Relaxed structures: F-43m GaP(111)B on Fm-3m CeO2(111)

4 cells of GaP(111)B on 4 of CeO2(111), with [1-10] along [10-1]; the film is strained by −0.2% and −0.2% in the plane and +0.2% along its normal. The learned potential PET-MAD placed the film on the substrate, for up to three pairs of terminations. DFT then relaxed up to 6 Å on each side of the interface, with the rest of the substrate held and the rest of the film rigid, and the same atoms of each slab alone.

The interface (24 Ce, 32 Ga, 48 O and 32 P atoms), relaxed in r2SCAN+rVV10:
136
Lattice="7.6681 0 0 -3.8341 6.6408 0 0 0 56" pbc="T T F"
O 0.004 0.002 6.908
O 3.838 0.002 6.908
O -1.913 3.322 6.908
O 1.921 3.322 6.908
Ce 1.919 1.106 7.663
Ce 5.753 1.106 7.663
Ce 0.002 4.427 7.663
Ce 3.836 4.427 7.663
O 0.002 2.215 8.462
O 3.836 2.215 8.462
O -1.915 5.535 8.462
O 1.919 5.535 8.462
O 1.918 1.107 9.983
O 5.752 1.107 9.983
O 0.001 4.428 9.983
O 3.835 4.428 9.983
Ce -0.002 2.216 10.778
Ce 3.832 2.216 10.778
Ce -1.919 5.536 10.778
Ce 1.915 5.536 10.778
O 0 0 11.553
O 3.834 0 11.553
O -1.917 3.32 11.553
O 1.917 3.32 11.553
O 0 2.214 13.115
O 3.834 2.214 13.115
O -1.917 5.534 13.115
O 1.917 5.534 13.115
Ce 0 0 13.898
Ce 3.834 0 13.898
Ce -1.917 3.32 13.898
Ce 1.917 3.32 13.898
O 1.917 1.107 14.681
O 5.751 1.107 14.681
O 0 4.427 14.681
O 3.834 4.427 14.681
O 0 0 16.246
O 3.834 0 16.246
O -1.917 3.32 16.246
O 1.917 3.32 16.246
Ce 1.917 1.107 17.029
Ce 5.751 1.107 17.029
Ce 0 4.427 17.029
Ce 3.834 4.427 17.029
O 0 2.214 17.811
O 3.834 2.214 17.811
O -1.917 5.534 17.811
O 1.917 5.534 17.811
O 1.911 1.103 19.377
O 5.758 1.103 19.377
O 0 4.427 19.393
O 3.834 4.435 19.377
Ce 3.834 2.214 20.122
Ce 0 2.21 20.174
Ce -1.92 5.536 20.174
Ce 1.921 5.536 20.174
O 3.834 0.012 20.947
O 1.927 3.314 20.947
O 5.741 3.314 20.947
O 0 0 20.991
O 3.834 2.214 22.436
O 0 2.236 22.502
O -1.898 5.523 22.502
O 1.898 5.523 22.502
Ce 3.835 0.069 23.246
Ce 1.977 3.286 23.246
Ce 5.692 3.286 23.246
Ce 0 0 23.341
O 1.958 1.13 23.978
O 5.711 1.13 23.978
O 0 4.427 24.045
O 3.835 4.38 23.978
Ga 0.001 4.427 25.85
P -3.831 6.64 26.733
P -1.823 3.373 26.926
P 1.827 3.373 26.924
P 0.003 6.534 26.926
Ga 3.836 2.213 27.445
Ga 0.003 2.081 27.809
Ga -2.028 5.599 27.81
Ga 2.034 5.599 27.809
P 3.837 2.213 29.919
P 0.003 2.198 30.136
P -1.927 5.541 30.136
P 1.933 5.54 30.136
Ga 1.944 1.12 30.863
Ga 5.731 1.12 30.863
Ga 0.003 4.426 30.862
Ga 3.837 4.398 30.863
P 1.921 1.105 33.221
P 5.755 1.105 33.221
P 0.004 4.426 33.221
P 3.838 4.426 33.221
Ga -1.913 3.319 34.01
Ga 1.921 3.319 34.01
Ga -3.83 6.639 34.01
Ga 0.004 6.639 34.01
P -1.913 3.319 36.364
P 1.921 3.319 36.364
P -3.83 6.639 36.364
P 0.004 6.639 36.364
Ga 0.004 2.212 37.154
Ga 3.838 2.212 37.154
Ga -1.913 5.533 37.154
Ga 1.921 5.533 37.154
P 0.004 2.212 39.508
P 3.838 2.212 39.508
P -1.913 5.533 39.508
P 1.921 5.533 39.508
Ga 1.921 1.105 40.297
Ga 5.755 1.105 40.297
Ga 0.004 4.426 40.297
Ga 3.838 4.426 40.297
P 1.921 1.105 42.651
P 5.755 1.105 42.651
P 0.004 4.426 42.651
P 3.838 4.426 42.651
Ga -1.913 3.319 43.441
Ga 1.921 3.319 43.441
Ga -3.83 6.639 43.441
Ga 0.004 6.639 43.441
P 0.013 0.005 45.782
P 3.833 0.005 45.782
P -1.912 3.32 45.796
P 1.921 3.311 45.783
Ga 1.923 5.535 46.524
Ga 0.012 2.209 46.614
Ga 3.833 2.21 46.615
Ga -1.911 5.543 46.612
P 1.924 5.532 48.936
P 0.216 2.089 49.004
P 3.625 2.09 49.005
P -1.913 5.78 49
Ga 5.754 1.264 49.107
Ga -0.132 4.348 49.107
Ga 3.979 4.348 49.108

The strained slab of F-43m GaP(111)B alone (32 Ga and 32 P atoms), relaxed in r2SCAN+rVV10:
64
Lattice="7.6681 0 0 -3.8341 6.6408 0 0 0 38.4" pbc="T T F"
Ga 1.92 1.11 7.537
P -1.912 3.321 8.481
P 0.112 0.064 8.712
P 3.73 0.064 8.709
P 1.922 3.198 8.713
Ga 1.921 5.537 9.13
Ga -0.13 2.293 9.565
Ga 3.974 2.292 9.564
Ga -1.912 5.379 9.563
P 1.923 5.531 11.643
P 0.001 2.215 11.891
P 3.846 2.214 11.89
P -1.911 5.525 11.889
Ga 1.923 1.104 12.62
Ga 5.757 1.071 12.606
Ga 0.035 4.442 12.607
Ga 3.812 4.441 12.606
P 1.925 1.1 14.968
P 5.759 1.1 14.968
P 0.008 4.421 14.968
P 3.842 4.421 14.968
Ga -1.909 3.314 15.757
Ga 1.925 3.314 15.757
Ga -3.826 6.634 15.757
Ga 0.008 6.634 15.757
P -1.909 3.314 18.111
P 1.925 3.314 18.111
P -3.826 6.634 18.111
P 0.008 6.634 18.111
Ga 0.008 2.207 18.901
Ga 3.842 2.207 18.901
Ga -1.909 5.528 18.901
Ga 1.925 5.528 18.901
P 0.008 2.207 21.255
P 3.842 2.207 21.255
P -1.909 5.527 21.255
P 1.925 5.527 21.255
Ga 1.925 1.1 22.044
Ga 5.759 1.1 22.044
Ga 0.008 4.421 22.044
Ga 3.842 4.421 22.044
P 1.925 1.1 24.398
P 5.759 1.1 24.398
P 0.008 4.421 24.398
P 3.842 4.421 24.398
Ga -1.909 3.314 25.188
Ga 1.925 3.314 25.188
Ga -3.826 6.634 25.188
Ga 0.008 6.634 25.188
P 0.017 0 27.529
P 3.837 0 27.529
P -1.908 3.315 27.543
P 1.925 3.306 27.53
Ga 1.927 5.53 28.271
Ga 0.016 2.204 28.361
Ga 3.836 2.205 28.362
Ga -1.907 5.538 28.359
P 1.927 5.527 30.683
P -1.909 5.775 30.747
P 0.22 2.084 30.751
P 3.628 2.085 30.752
Ga 5.758 1.259 30.854
Ga -0.128 4.343 30.854
Ga 3.983 4.342 30.855

The interface (24 Ce, 32 Ga, 48 O and 32 P atoms), relaxed in r2SCAN+rVV10:
136
Lattice="7.6681 0 0 -3.8341 6.6408 0 0 0 57.6" pbc="T T F"
O 0.004 0.002 7.003
O 3.838 0.002 7.003
O -1.913 3.322 7.003
O 1.921 3.322 7.003
Ce 1.919 1.106 7.758
Ce 5.753 1.106 7.758
Ce 0.002 4.427 7.758
Ce 3.836 4.427 7.758
O 0.002 2.215 8.557
O 3.836 2.215 8.557
O -1.915 5.535 8.557
O 1.919 5.535 8.557
O 1.918 1.107 10.078
O 5.752 1.107 10.078
O 0.001 4.428 10.078
O 3.835 4.428 10.078
Ce -0.002 2.216 10.874
Ce 3.832 2.216 10.874
Ce -1.919 5.536 10.874
Ce 1.915 5.536 10.874
O 0 0 11.648
O 3.834 0 11.648
O -1.917 3.32 11.648
O 1.917 3.32 11.648
O 0 2.214 13.211
O 3.834 2.214 13.211
O -1.917 5.534 13.211
O 1.917 5.534 13.211
Ce 0 0 13.993
Ce 3.834 0 13.993
Ce -1.917 3.32 13.993
Ce 1.917 3.32 13.993
O 1.917 1.107 14.776
O 5.751 1.107 14.776
O 0 4.427 14.776
O 3.834 4.427 14.776
O 0 0 16.341
O 3.834 0 16.341
O -1.917 3.32 16.341
O 1.917 3.32 16.341
Ce 1.917 1.107 17.124
Ce 5.751 1.107 17.124
Ce 0 4.427 17.124
Ce 3.834 4.427 17.124
O 0 2.214 17.906
O 3.834 2.214 17.906
O -1.917 5.534 17.906
O 1.917 5.534 17.906
O 1.904 1.114 19.51
O 5.763 1.114 19.51
O -0.001 4.413 19.51
O 3.834 4.427 19.497
Ce 3.834 2.21 20.229
Ce -1.915 5.535 20.229
Ce 1.914 5.535 20.229
Ce -0.001 2.214 20.269
O 3.833 0 21.075
O 1.933 3.33 21.142
O 5.733 3.33 21.143
O 3.833 6.621 21.142
O 3.834 2.134 22.712
O -1.849 5.572 22.711
O 1.848 5.573 22.71
O -0.002 2.214 22.767
Ce 3.833 0 23.321
Ce 1.974 3.354 23.363
Ce 5.691 3.354 23.366
Ce 3.833 6.573 23.363
O 3.833 4.427 24.049
O 1.922 1.102 24.538
O 5.745 1.1 24.538
O 0.001 4.434 24.538
P 1.943 1.089 26.192
P 5.711 1.082 26.192
P 0 4.468 26.192
Ga 3.824 2.563 26.842
Ga 2.243 5.342 26.84
Ga -2.224 5.365 26.842
Ga -0.01 2.215 26.934
P 3.829 2.223 29.204
P -1.931 5.529 29.203
P 1.922 5.528 29.201
P -0.005 2.213 29.268
Ga 1.928 3.33 30.032
Ga 5.73 3.329 30.031
Ga -0.004 6.64 29.987
Ga 3.828 6.621 30.032
P 1.912 3.32 32.374
P 5.746 3.32 32.374
P -0.005 6.64 32.374
P 3.829 6.64 32.374
Ga 1.912 1.106 33.163
Ga 5.746 1.106 33.163
Ga -0.005 4.426 33.163
Ga 3.829 4.426 33.163
P 1.912 1.106 35.518
P 5.746 1.106 35.518
P -0.005 4.426 35.518
P 3.829 4.426 35.518
Ga -0.005 2.213 36.307
Ga 3.829 2.213 36.307
Ga -1.922 5.533 36.307
Ga 1.912 5.533 36.307
P -0.005 2.213 38.661
P 3.829 2.213 38.661
P -1.922 5.533 38.661
P 1.912 5.533 38.661
Ga 1.912 3.32 39.45
Ga 5.746 3.32 39.45
Ga -0.005 6.64 39.45
Ga 3.829 6.64 39.45
P 1.912 3.32 41.805
P 5.746 3.32 41.805
P -0.005 6.64 41.805
P 3.829 6.64 41.805
Ga 1.912 1.106 42.594
Ga 5.746 1.106 42.594
Ga -0.005 4.426 42.594
Ga 3.829 4.426 42.594
P 1.913 1.106 44.913
P 5.747 1.043 44.959
P 0.046 4.457 44.96
P 3.772 4.459 44.956
Ga -0.019 2.221 45.622
Ga 3.845 2.223 45.617
Ga -1.924 5.518 45.619
Ga 1.909 5.534 46.034
P 0.006 2.205 47.958
P 3.811 2.204 47.952
P -1.925 5.555 47.956
Ga 5.741 3.324 48.255
P 1.91 5.53 48.584
Ga 3.616 0.123 49.049
Ga 0.205 0.126 49.056
Ga 1.91 3.07 49.052
P 1.914 1.105 50.577

The strained slab of F-43m GaP(111)B alone (32 Ga and 32 P atoms), relaxed in r2SCAN+rVV10:
64
Lattice="7.6681 0 0 -3.8341 6.6408 0 0 0 38.4" pbc="T T F"
P 1.849 1.139 6.896
P 5.807 1.139 6.896
P -0.005 4.353 6.895
Ga 3.829 1.738 7.891
Ga -0.006 2.211 7.911
Ga -1.513 5.767 7.891
Ga 1.502 5.767 7.891
P -0.007 2.211 10.245
P 3.827 2.248 10.191
P -1.956 5.513 10.191
P 1.943 5.513 10.192
Ga -0.007 0.014 10.995
Ga -1.909 3.309 10.995
Ga 1.896 3.309 10.995
Ga -0.007 6.638 10.973
P 1.909 3.318 13.345
P 5.743 3.318 13.345
P -0.008 6.638 13.345
P 3.826 6.638 13.345
Ga 1.909 1.104 14.135
Ga 5.743 1.104 14.135
Ga -0.008 4.425 14.135
Ga 3.826 4.425 14.135
P 1.909 1.104 16.489
P 5.743 1.104 16.489
P -0.008 4.425 16.489
P 3.826 4.425 16.489
Ga -0.008 2.211 17.278
Ga 3.826 2.211 17.278
Ga -1.925 5.531 17.278
Ga 1.909 5.531 17.278
P -0.008 2.211 19.633
P 3.826 2.211 19.633
P -1.925 5.531 19.633
P 1.909 5.531 19.633
Ga 1.909 3.318 20.422
Ga 5.743 3.318 20.422
Ga -0.008 6.638 20.422
Ga 3.826 6.638 20.422
P 1.909 3.318 22.776
P 5.743 3.318 22.776
P -0.008 6.638 22.776
P 3.826 6.638 22.776
Ga 1.909 1.104 23.565
Ga 5.743 1.104 23.565
Ga -0.008 4.425 23.565
Ga 3.826 4.425 23.565
P 5.744 1.041 25.93
P 1.91 1.104 25.884
P 0.043 4.455 25.931
P 3.769 4.458 25.928
Ga -0.022 2.219 26.593
Ga 3.842 2.221 26.588
Ga -1.927 5.516 26.59
Ga 1.906 5.532 27.006
P 0.003 2.204 28.929
P 3.808 2.202 28.924
P -1.929 5.553 28.927
Ga 5.738 3.322 29.227
P 1.907 5.528 29.555
Ga 0.202 0.124 30.027
Ga 3.613 0.121 30.02
Ga 1.907 3.069 30.023
P 1.911 1.103 31.548
